Relaxed crystal structures

CuNiPdO4 (Imma), relaxed in r2SCANh:
{"group": "Imma", "cell": {"a": 5.834, "b": 5.869, "c": 8.665}, "sites": [["Cu", "4e", 0, 0.25, 0.6459], ["Ni", "4c", 0.25, 0.25, 0.25], ["Pd", "4a", 0, 0, 0], ["O", "8h", 0, 0.0119, 0.2295], ["O", "8i", 0.2324, 0.25, 0.0123]]}

CuZnPdO4 (Imma), relaxed in r2SCAN:
{"group": "Imma", "cell": {"a": 5.919, "b": 5.897, "c": 8.765}, "sites": [["Cu", "4e", 0, 0.25, 0.6454], ["Zn", "4c", 0.25, 0.25, 0.25], ["Pd", "4a", 0, 0, 0], ["O", "8h", 0, 0.0089, 0.2286], ["O", "8i", 0.2326, 0.25, 0.0078]]}

CdPdAs4O12 (P-31m), relaxed in r2SCAN:
{"group": "P-31m", "cell": {"a": 4.844, "c": 9.591}, "sites": [["Pd", "1a", 0, 0, 0], ["Cd", "1b", 0, 0, 0.5], ["As", "4h", "1/3", "2/3", 0.2448], ["O", "6k", 0.3717, 0, 0.1389], ["O", "6k", 0.6235, 0, 0.3513]]}

AgNiPd2O6 (Cmmm), relaxed in r2SCAN:
{"group": "Cmmm", "cell": {"a": 7.101, "b": 9.887, "c": 3.104}, "sites": [["Ni", "2a", 0, 0, 0], ["Ag", "2b", 0.5, 0, 0], ["Pd", "4f", 0.25, 0.25, 0.5], ["O", "8p", 0.1883, 0.1258, 0], ["O", "4j", 0, 0.3449, 0.5]]}
